Relaxed structures: Ta3W2Mo3

A uniaxial stress strained Ta3W2Mo3 along [010]. Positive strain is tensile. Indices refer to the conventional cell of the ordered crystal (Immm). The atoms and the rest of the lattice relaxed, so that the only stress is the imposed one.

Ta3W2Mo3 (Immm), relaxed in r2SCAN (VASP):
{"group": "Immm", "cell": {"a": 3.204, "b": 4.525, "c": 18.195}, "sites": [["Mo", "2c", 0, 0, 0.5], ["Mo", "4j", 0, 0.5, 0.3719], ["Ta", "2a", 0, 0, 0], ["Ta", "4j", 0, 0.5, 0.1245], ["W", "4i", 0, 0, 0.2474]]}

Ta3W2Mo3 (Immm), relaxed in PBEsol (VASP):
{"group": "Immm", "cell": {"a": 3.183, "b": 4.497, "c": 18.067}, "sites": [["Mo", "2c", 0, 0, 0.5], ["Mo", "4j", 0, 0.5, 0.3721], ["Ta", "2a", 0, 0, 0], ["Ta", "4j", 0, 0.5, 0.1245], ["W", "4i", 0, 0, 0.2476]]}

Ta3W2Mo3 (Immm), +0.8% uniaxial strain along [010], relaxed in r2SCAN (VASP):
{"group": "Immm", "cell": {"a": 3.199, "b": 4.561, "c": 18.134}, "sites": [["Mo", "2c", 0, 0, 0.5], ["Mo", "4j", 0, 0.5, 0.3719], ["Ta", "2a", 0, 0, 0], ["Ta", "4j", 0, 0.5, 0.1244], ["W", "4i", 0, 0, 0.2474]]}

Ta3W2Mo3 (Immm), +0.8% uniaxial strain along [010], relaxed in PBEsol (VASP):
{"group": "Immm", "cell": {"a": 3.177, "b": 4.533, "c": 18.01}, "sites": [["Mo", "2c", 0, 0, 0.5], ["Mo", "4j", 0, 0.5, 0.3722], ["Ta", "2a", 0, 0, 0], ["Ta", "4j", 0, 0.5, 0.1245], ["W", "4i", 0, 0, 0.2476]]}

Ta3W2Mo3 (Immm), +1.6% uniaxial strain along [010], relaxed in r2SCAN (VASP):
{"group": "Immm", "cell": {"a": 3.194, "b": 4.597, "c": 18.074}, "sites": [["Mo", "2c", 0, 0, 0.5], ["Mo", "4j", 0, 0.5, 0.3719], ["Ta", "2a", 0, 0, 0], ["Ta", "4j", 0, 0.5, 0.1244], ["W", "4i", 0, 0, 0.2474]]}

Ta3W2Mo3 (Immm), +1.6% uniaxial strain along [010], relaxed in PBEsol (VASP):
{"group": "Immm", "cell": {"a": 3.172, "b": 4.569, "c": 17.956}, "sites": [["Mo", "2c", 0, 0, 0.5], ["Mo", "4j", 0, 0.5, 0.3722], ["Ta", "2a", 0, 0, 0], ["Ta", "4j", 0, 0.5, 0.1245], ["W", "4i", 0, 0, 0.2476]]}

Ta3W2Mo3 (Immm), +2.4% uniaxial strain along [010], relaxed in r2SCAN (VASP):
{"group": "Immm", "cell": {"a": 3.188, "b": 4.634, "c": 18.013}, "sites": [["Mo", "2c", 0, 0, 0.5], ["Mo", "4j", 0, 0.5, 0.372], ["Ta", "2a", 0, 0, 0], ["Ta", "4j", 0, 0.5, 0.1244], ["W", "4i", 0, 0, 0.2474]]}

Ta3W2Mo3 (Immm), +2.4% uniaxial strain along [010], relaxed in PBEsol (VASP):
{"group": "Immm", "cell": {"a": 3.167, "b": 4.605, "c": 17.902}, "sites": [["Mo", "2c", 0, 0, 0.5], ["Mo", "4j", 0, 0.5, 0.3722], ["Ta", "2a", 0, 0, 0], ["Ta", "4j", 0, 0.5, 0.1244], ["W", "4i", 0, 0, 0.2476]]}

Ta3W2Mo3 (Immm), +2.4% uniaxial strain along [010], other dimensions held, relaxed in r2SCAN (VASP):
{"group": "Immm", "cell": {"a": 3.204, "b": 4.634, "c": 18.195}, "sites": [["Mo", "2c", 0, 0, 0.5], ["Mo", "4j", 0, 0.5, 0.3718], ["Ta", "2a", 0, 0, 0], ["Ta", "4j", 0, 0.5, 0.1245], ["W", "4i", 0, 0, 0.2473]]}

Ta3W2Mo3 (Immm), +2.4% uniaxial strain along [010], other dimensions held, relaxed in PBEsol (VASP):
{"group": "Immm", "cell": {"a": 3.183, "b": 4.605, "c": 18.067}, "sites": [["Mo", "2c", 0, 0, 0.5], ["Mo", "4j", 0, 0.5, 0.372], ["Ta", "2a", 0, 0, 0], ["Ta", "4j", 0, 0.5, 0.1245], ["W", "4i", 0, 0, 0.2475]]}
